Relaxed structures: amorphous In63Si27Zn10 oxide

A learned potential made each cell by melting and quenching, and DFT then relaxed it at 0 K.

A cell of the glass, with its volume free (In24O60Si10Zn4), relaxed in r2SCAN+rVV10:
98
Lattice="10.8587 0 0 0 10.8587 0 0 0 10.8587" pbc="T T T"
Si 2.101 0.818 0.018
In 9.782 0.659 0.144
In 6.046 7.447 0.331
In 6.118 1.419 0.445
O 2.582 10.137 0.36
O 3.044 2.033 0.477
O 1.044 4.754 0.467
O 8.984 5.599 0.603
Si 2.401 5.615 0.734
O 0.799 1.051 1.015
O 8.067 1.377 1.033
O 7.543 8.518 1.117
O 2.028 7.195 1.195
O 6.246 3.38 1.398
O 10.397 7.959 1.605
In 1.199 2.996 1.675
O 3.165 4.832 1.927
O 5.117 0.396 2.006
O 9.945 3.23 2.079
O 5.398 6.517 2.3
Si 0.902 7.587 2.35
In 3.091 10.222 2.327
O 9.84 10.541 2.307
In 9.621 5.228 2.641
In 5.195 4.407 2.74
In 8.733 8.791 2.829
O 4.815 8.942 2.766
In 8.901 1.538 2.926
O 1.559 8.884 3.068
O 0.68 6.215 3.202
Si 5.769 10.314 3.164
O 8.459 6.79 3.297
O 7.338 10.281 3.434
Si 4.843 7.443 3.527
O 1.464 3.329 3.643
O 2.307 0.529 3.781
In 0.374 10.448 3.927
In 2.375 5.146 4.076
O 3.467 6.972 4.213
O 6.743 4.687 4.334
O 7.518 2.136 4.455
O 4.138 4.016 4.46
O 10.163 1.176 4.599
O 9.309 4.166 4.615
O 5.201 10.704 4.62
O 9.947 8.866 4.721
Zn 7.393 6.514 4.81
O 5.821 7.689 4.807
Si 7.831 3.656 5.014
In 0.202 2.946 5.211
In 3.498 0.782 5.469
In 6.913 0.515 5.749
O 1.582 4.589 5.947
Si 9.176 8.55 6.11
In 5.187 3.945 6.218
O 3.15 9.555 6.241
O 8.561 7.031 6.31
O 7.932 9.568 6.335
O 5.167 1.735 6.36
In 4.414 7.844 6.493
O 7.37 3.716 6.587
O 1.864 1.353 6.716
O 10.173 2.796 7.023
O 5.676 5.989 7.141
O 0.645 6.759 7.077
Si 1.662 5.506 7.269
O 3.122 6.266 7.416
O 10.161 8.864 7.412
O 7.562 0.893 7.685
O 5.545 9.085 7.838
In 2.239 10.449 7.862
O 4.174 3.528 8.021
In 7.567 6.197 8.023
In 8.469 2.675 8.228
Si 0.294 7.839 8.223
In 0.848 2.524 8.333
Zn 5.173 1.861 8.371
In 7.902 9.862 8.538
O 1.227 4.589 8.559
O 1.583 8.677 8.79
O 4.059 0.166 8.896
In 4.438 5.327 8.879
O 8.631 4.689 8.966
Si 5.086 9.789 9.228
O 7.632 7.85 9.253
O 1.454 0.807 9.383
O 10.555 7.01 9.471
O 6.582 2.637 9.6
O 10.009 2.38 9.731
Zn 10.422 5.015 9.933
O 9.48 9.833 9.916
O 6.333 10.516 9.984
O 6.1 5.699 10.101
O 4.544 8.585 10.228
O 3.225 6.112 10.311
Zn 2.621 8.219 10.379
In 7.497 4.241 10.808
In 9.149 7.851 10.766

A cell of the glass, with its volume free (In24O62Si11Zn4), relaxed in r2SCAN+rVV10:
101
Lattice="10.78 0 0 0 10.78 0 0 0 10.78" pbc="T T T"
Si 9.927 0.059 0.036
O 8.299 5.534 0.042
In 8.775 7.658 0.125
O 4.565 9.377 0.624
O 5.586 5.011 0.716
In 4.728 6.985 0.755
In 5.066 2.841 0.903
O 10.632 6.699 0.899
Si 3.444 10.532 0.945
O 7.383 2.793 0.981
O 10.173 3.649 1.114
In 1.31 8.208 1.082
In 6.505 10.469 1.148
O 10.2 0.659 1.532
O 1.958 2.777 1.453
O 7.772 8.801 1.567
O 4.178 0.952 1.803
In 7.333 4.826 1.807
O 2.181 10.01 1.823
Si 0.693 3.536 2.102
O 3.129 7.325 2.183
In 8.874 2.133 2.361
O 5.926 7.155 2.64
O 1.13 4.979 2.698
O 8.387 6.572 2.735
Zn 0.591 10.736 2.838
O 7.627 0.536 2.931
O 5.264 3.219 2.897
Si 7.391 7.861 2.864
O 0.117 8.676 3.025
In 10.485 6.545 3.097
O 5.634 9.882 3.167
O 0.029 2.651 3.342
O 8.018 3.804 3.53
Zn 2.619 5.878 3.458
In 4.372 8.198 3.67
In 4.132 0.576 3.876
O 7.557 8.769 4.201
Si 7.073 10.406 4.217
Si 4.526 3.579 4.266
O 4.048 5.123 4.393
O 3.354 2.406 4.516
O 1.507 7.015 4.641
O 0.814 0.364 4.715
O 9.912 5.213 4.703
O 3.144 9.655 4.654
Si 8.414 4.606 4.891
O 5.887 0.535 5.062
In 1.173 2.422 5.064
In 0.813 9.018 5.061
O 7.452 5.813 5.398
O 8.233 0 5.463
O 5.656 3.624 5.46
O 4.775 7.599 5.608
O 1.753 4.15 5.98
O 8.347 3.41 6.124
In 5.334 5.69 6.211
In 0.662 5.882 6.184
In 6.612 2.002 6.308
O 10.281 7.736 6.337
In 3.558 8.974 6.637
O 10.565 2.347 6.794
In 8.451 6.92 7.028
O 1.57 9.539 7.105
Si 8.314 10.376 7.054
Si 9.513 3.456 7.362
O 9.873 5.039 7.387
O 7.592 8.947 7.362
O 9.819 10.173 7.64
In 0.653 0.665 7.732
O 5.013 2.182 7.651
O 4.948 10.039 7.744
O 7.636 0.918 7.78
Zn 2.203 3.919 7.819
O 4.113 4.692 7.76
O 6.563 6.401 7.838
O 1.568 6.517 8.043
O 2.331 1.774 8.106
O 3.925 7.622 8.23
In 0.198 8.377 8.389
In 5.915 8.351 8.509
Si 4.846 3.518 8.589
In 4.189 0.746 8.883
O 9.07 3.188 8.888
O 6.38 3.766 9.041
O 9.427 7.133 8.988
Si 2.693 7.035 9.118
O 1.063 4.029 9.376
In 7.568 2.017 9.719
Zn 6.706 5.579 9.677
O 0.068 0.946 9.793
O 1.853 8.303 9.807
O 3.937 3.036 9.888
In 10.17 4.948 10.101
In 1.73 2.283 10.255
O 3.259 6.157 10.321
O 6.452 7.568 10.328
O 2.82 0.393 10.375
O 5.765 1.047 10.421
O 8.321 0.224 10.577
O 10.308 9.262 10.678

A cell of the glass, with its volume free (In24O60Si10Zn4), relaxed in r2SCAN+rVV10:
98
Lattice="10.8947 0 0 0 10.8947 0 0 0 10.8947" pbc="T T T"
O 4.881 3.816 0.016
O 2.759 0.96 0.246
In 1.286 2.443 0.329
In 6.373 5.543 0.333
Si 9.75 0.172 0.443
O 10.358 3.913 0.43
O 7.051 7.544 0.572
O 1.7 6.752 0.733
O 7.686 4.022 0.884
In 3.32 5.095 0.884
O 4.757 10.087 1.023
Zn 7.089 2.202 1.445
O 8.815 1.101 1.462
O 10.376 9.994 1.508
In 0.189 8.024 1.59
O 4.951 6.374 1.654
In 5.791 8.582 1.927
In 3.077 0.125 2.125
O 2.232 9.079 2.108
In 9.355 4.412 2.245
O 1.446 1.743 2.349
O 9.347 6.62 2.341
O 7.963 8.978 2.52
O 3.267 4.566 2.92
Si 8.307 7.532 3.23
In 8.888 10.712 3.184
O 6.626 2.252 3.278
O 4.072 1.268 3.488
O 10.569 3.309 3.46
In 4.801 5.945 3.641
O 0.883 7.548 3.564
Si 2.281 8.427 3.6
Si 0.519 1.986 3.692
O 5.205 9.486 3.731
O 8.043 4.465 3.815
O 6.867 6.983 3.826
O 10.584 0.584 4.039
O 3.473 7.431 4.083
In 3.249 2.997 4.23
Si 6.918 3.484 4.32
In 5.748 0.494 4.381
O 5.529 4.357 4.649
O 9.158 7.934 4.604
O 2.301 9.676 4.645
O 7.75 0.182 4.847
O 1.556 1.971 4.961
In 0.12 6.867 5.361
Zn 4.245 8.903 5.378
In 0.679 10.568 5.701
O 7.026 2.781 5.809
In 7.755 7.329 5.988
O 4.041 2.771 6.123
O 1.038 5.032 6.119
O 9.508 5.747 6.299
O 9.991 2.98 6.427
O 4.856 10.8 6.368
In 8.431 1.403 6.491
O 0.293 8.568 6.456
O 6.15 8.545 6.558
Si 10.463 4.48 6.728
In 5.553 3.979 6.912
O 3.438 8.047 6.935
O 10.083 0.284 7.002
O 6.984 5.62 6.97
In 3.281 1.313 7.269
Si 5.887 9.96 7.371
O 1.887 10.749 7.471
O 4.02 5.233 7.597
O 7.146 0.021 7.693
In 1.737 8.703 7.867
In 2.17 4.559 8.101
O 8.232 7.556 8.18
In 10.838 1.74 8.255
O 1.839 2.496 8.27
O 10.875 4.429 8.347
In 4.672 7.139 8.259
Si 7.607 6.044 8.433
O 6.307 3.378 8.746
O 8.82 2.09 8.788
O 5.166 9.46 8.764
O 1.525 6.718 8.961
O 4.425 1.561 9.055
O 6.234 6.248 9.279
Zn 7.569 0.74 9.422
O 8.619 5.308 9.437
Si 5.39 2.643 9.852
O 2.348 8.977 9.921
Zn 8.657 3.458 10.08
In 10.83 5.574 10.104
In 3.959 10.559 10.094
O 3.841 6.763 10.2
In 8.425 8.276 10.159
Si 2.36 7.375 10.26
O 8.716 10.302 10.308
O 10.801 1.039 10.448
O 1.977 4.272 10.421
O 10.258 7.515 10.633
O 6.349 1.584 10.695

A cell of the glass, with its volume free (In24O60Si10Zn4), relaxed in r2SCAN+rVV10:
98
Lattice="10.9539 0 0 0 10.9539 0 0 0 10.9539" pbc="T T T"
O 9.051 7.221 0.014
O 10.438 1.202 0.1
O 5.663 5.334 0.316
In 5.623 2.225 0.454
O 9.881 4.396 0.502
In 6.463 10.267 0.46
Si 0.416 4.939 0.705
In 4.552 7.239 0.754
O 10.482 9.032 0.86
O 7.723 1.813 0.978
O 2.842 8.58 1.041
O 0.372 6.494 1.26
Si 9.987 7.517 1.338
O 5.027 0.407 1.667
O 1.309 4.087 1.735
In 9.151 0.346 1.829
In 1.229 9.746 1.847
O 3.707 5.881 2.088
Zn 4.06 9.773 2.197
O 7.602 9.92 2.181
O 5.302 2.982 2.428
In 5.541 5.015 2.587
O 5.14 8.264 2.653
Zn 7.644 2.753 2.801
O 9.366 7.504 2.8
O 7.531 4.59 3.005
O 10.752 10.735 3.016
O 2.671 10.79 3.045
In 3.966 1.582 3.163
Si 1.269 3.704 3.279
In 2.392 6.794 3.376
O 1.933 2.259 3.497
O 1.097 8.305 3.547
O 8.291 1.255 3.659
O 10.702 3.58 3.84
O 2.065 4.852 4.139
In 7.082 10.573 4.111
Si 5.217 7.825 4.244
O 5.855 6.316 4.259
In 1.122 0.483 4.489
In 10.13 8.51 4.48
O 5.234 0.526 4.719
In 7.882 5.402 4.846
O 3.647 7.9 4.799
O 6.194 8.843 5.019
O 3.811 2.479 5.287
Si 10.424 3.179 5.399
O 8.88 7.034 5.496
O 8.628 9.879 5.48
O 10.608 1.581 5.668
O 8.973 3.749 5.73
O 0.377 9.89 5.779
O 2.826 0.096 5.864
Si 4.192 1.006 5.886
In 2.732 4.076 6.046
In 2.303 8.954 6.231
O 0.645 3.827 6.338
O 4.098 5.489 6.336
O 6.699 4.538 6.539
O 0.962 7.388 6.635
In 7.63 8.283 6.604
In 9.729 0.06 6.853
Si 5.482 5.455 7.111
O 5.959 7.01 7.225
Zn 8.011 3.24 7.343
O 4.739 1.158 7.402
O 8.119 1.306 7.82
O 9.453 8.228 7.849
Si 10.871 7.311 7.86
O 6.694 9.51 7.981
O 2.69 3.67 8.129
O 3.257 9.17 8.125
O 10.506 5.756 8.177
Zn 6.423 0.411 8.259
In 0.562 3.71 8.465
In 5.113 8.331 8.606
O 5.158 4.889 8.67
O 9.472 3.39 8.827
O 10.565 10.744 8.811
In 3.525 1.728 9.037
O 1.365 1.712 9.131
O 7.391 5.873 9.218
O 0.471 7.967 9.275
In 3.277 4.85 9.813
Si 6.341 4.863 9.85
In 9.24 5.428 9.797
O 3.58 6.907 9.802
In 9.491 9.06 9.824
Si 0.518 0.582 9.946
O 5.382 0.7 9.917
O 6.853 3.327 9.936
In 2.269 8.638 9.918
In 8.626 1.838 10.001
O 1.213 4.84 10.23
O 8.239 10.614 10.386
O 3.836 3.02 10.628
O 5.596 8.601 10.612
O 1.593 10.549 10.671

A cell of the glass, with its volume free (In24O61Si11Zn3), relaxed in r2SCAN+rVV10:
99
Lattice="11.0058 0 0 0 11.0058 0 0 0 11.0058" pbc="T T T"
In 8.299 3.202 0.239
Si 1.897 1.685 0.269
In 9.464 9.553 0.27
O 3.288 7.35 0.394
In 5.232 0.64 0.495
O 9.442 4.967 0.485
Si 6.761 8.514 0.477
O 3.851 9.929 0.459
O 0.067 8.392 0.728
O 6.948 10.113 0.714
In 0.434 4.933 0.758
O 1.299 0.268 0.857
O 6.819 1.934 0.879
O 3.397 1.876 0.958
O 0.941 2.798 1.047
O 2.488 4.906 1.236
In 10.584 1.326 1.837
O 6.429 7.666 1.811
In 2.557 9.963 2.024
O 9.352 10.662 1.999
Si 0.047 8.012 2.296
In 7.537 0.725 2.432
O 8.968 2.604 2.42
O 0.649 6.469 2.427
In 3.095 3.358 2.543
In 2.983 6.543 2.534
O 5.385 0.392 2.655
O 4.482 4.965 2.837
O 9.609 7.978 2.999
O 4.143 8.225 3.01
O 1.093 9.029 3.101
Si 5.734 7.939 3.257
O 0.615 1.052 3.642
O 1.37 3.603 3.843
O 3.093 10.851 3.819
Si 4.465 0.704 3.961
O 4.138 2.305 4.044
O 6.611 3.898 3.98
O 6.552 9.114 3.997
Si 5.478 5.065 4.107
In 8.672 3.683 4.229
O 6.007 6.593 4.168
In 8.907 9.338 4.271
O 8.082 0.259 4.374
O 2.407 6.067 4.453
In 0.326 5.897 4.626
Si 0.754 2.351 4.657
O 9.31 5.517 4.88
In 1.25 10.56 4.996
O 10.262 2.661 5.214
O 5.27 0.518 5.385
O 4.772 4.642 5.542
O 0.377 7.747 5.613
In 5.745 2.678 5.67
O 10.255 10.229 5.807
O 1.52 1.723 5.95
In 6.34 9.718 5.999
In 9.091 0.955 6.102
O 7.856 2.645 6.051
O 8.189 8.388 6.069
In 2.869 5.114 6.225
Zn 8.198 6.482 6.249
O 2.148 9.632 6.509
O 0.786 4.984 6.556
Si 1.387 8.249 6.763
O 5.131 8.382 6.94
O 7.141 5.121 7.012
O 2.667 7.195 7.061
O 7.588 10.808 7.254
In 9.513 8.977 7.626
O 5.616 2.717 7.731
In 0.853 2.86 7.717
O 2.792 3.672 7.741
In 8.419 3.691 7.844
O 10.362 1.31 7.937
Si 4.021 7.764 7.866
O 0.468 8.207 8.124
In 0.031 6.012 8.258
O 9.127 6.893 8.309
Zn 6.509 0.931 8.39
O 10.294 4.005 8.554
In 5.799 4.789 8.555
O 4.408 6.331 8.581
In 3.874 2.364 8.947
O 8.099 1.873 9.054
O 3.442 8.698 9.076
Si 9.493 1.02 9.291
O 9.422 10.362 9.359
O 4.966 0.684 9.468
O 1.925 1.891 9.668
O 7.534 4.546 9.727
O 1.182 5.6 9.913
O 4.555 4.02 10.068
Zn 8.589 6.177 10.13
In 3.187 5.516 10.278
O 5.591 8.247 10.394
Si 4.005 8.565 10.588
O 9.859 1.58 10.773
O 8.158 7.952 10.86

A cell of the glass, with its volume free (In24O60Si10Zn4), relaxed in r2SCAN+rVV10:
98
Lattice="10.7792 0 0 0 10.7792 0 0 0 10.7792" pbc="T T T"
O 6.232 6.788 0.097
Si 8.064 0.077 0.229
In 0.482 1.219 0.365
O 2.614 1.316 0.404
O 1.923 4.847 0.664
O 0.91 10.066 0.708
O 6.675 10.178 0.741
O 7.504 4.121 0.754
In 3.349 3.196 0.905
Si 2.66 6.311 0.877
In 10.503 8.438 0.944
O 5.196 2.061 0.991
In 10.582 4.874 1.083
O 9.281 6.712 1.118
O 4.655 8.838 1.272
O 1.481 7.289 1.409
In 2.928 10.073 1.351
O 8.875 0.712 1.529
O 0.122 2.838 1.503
Zn 5.518 6.635 1.905
Si 5.92 9.601 2.148
O 3.639 6.224 2.196
Si 7.718 4.269 2.369
O 9.321 9.16 2.631
O 9.311 4.514 2.724
O 6.426 8.177 2.794
O 6.95 5.603 2.884
O 4.721 10.561 2.929
Si 8.678 10.62 2.943
In 5.436 1.858 2.953
O 3.519 2.944 3.018
In 8.288 7.258 3.003
O 7.243 2.948 3.171
O 2.161 9.415 3.185
O 7.084 10.501 3.201
O 1.277 1.422 3.517
In 2.259 7.397 3.512
In 10.323 2.678 3.55
O 0.213 7.039 3.778
O 9.308 0.737 4.137
Si 2.396 2.49 4.118
O 1.484 3.785 4.563
O 5.769 1.484 4.911
In 1.616 10.524 4.894
O 8.709 7.588 5.011
In 5.112 10.251 5.046
O 9.279 3.366 5.147
Si 10.349 7.683 5.126
O 3.091 1.524 5.229
In 7.472 2.492 5.363
O 3.049 6.725 5.381
O 0.06 9.184 5.464
O 3.227 9.331 5.649
O 5.482 8.136 5.73
Zn 9.435 5.075 5.898
Zn 9.5 0.07 6.026
Si 3.889 7.925 6.184
In 1.746 4.97 6.306
O 10.736 6.564 6.289
O 0.468 0.925 6.411
O 7.661 5.594 6.447
O 6.045 3.513 6.578
In 4.298 2.112 6.926
O 5.125 0.108 6.965
In 7.196 7.704 6.994
O 8.286 1.534 7.12
O 8.427 9.604 7.059
O 3.345 3.975 7.162
O 10.588 4.195 7.358
Si 6.655 4.753 7.404
O 3.805 7.781 7.791
Si 1.025 0.728 7.93
O 5.699 5.909 7.994
In 6.826 0.23 8.098
O 2.539 1.218 8.082
O 1.857 6.083 8.153
O 0.812 9.902 8.267
In 9.33 2.896 8.414
In 10.604 5.954 8.539
O 8.686 7.029 8.546
In 9.647 8.976 8.613
O 7.461 4.096 8.729
In 3.782 5.379 8.691
O 6.548 8.981 8.674
O 5.288 1.69 8.891
In 2.134 8.315 8.934
O 0.038 1.506 9.059
Zn 3.732 0.743 9.55
O 0.255 7.729 9.689
O 7.822 1.248 9.909
O 3.426 9.655 9.933
O 9.774 4.631 9.962
In 5.153 8.353 10.013
In 6.234 2.964 10.239
O 4.457 4.196 10.249
In 7.936 5.897 10.251
O 3.351 6.884 10.301
O 9.066 9.713 10.447
